Relaxed crystal structures

K2Ni3Ge5O14 (P-1), relaxed in r2SCAN+U:
{"group": "P-1", "cell": {"a": 5.912, "b": 6.944, "c": 7.656, "alpha": 87.77, "beta": 77.98, "gamma": 88.16}, "sites": [["K", "2i", 0.2825, 0.4874, 0.8335], ["Ni", "1a", 0, 0, 0], ["Ni", "2i", 0.3319, -0.002, 0.6638], ["Ge", "1d", 0.5, 0, 0], ["Ge", "2i", 0.1742, 0.7491, 0.3205], ["Ge", "2i", 0.1921, 0.2523, 0.3191], ["O", "2i", 0.0555, 0.1674, 0.7684], ["O", "2i", 0.1039, 0.7813, 0.5601], ["O", "2i", 0.227, 0.1675, 0.1029], ["O", "2i", 0.2155, 0.5025, 0.2723], ["O", "2i", 0.3051, 0.8645, 0.904], ["O", "2i", 0.39, 0.1723, 0.4428], ["O", "2i", 0.4454, 0.8403, 0.2244]]}
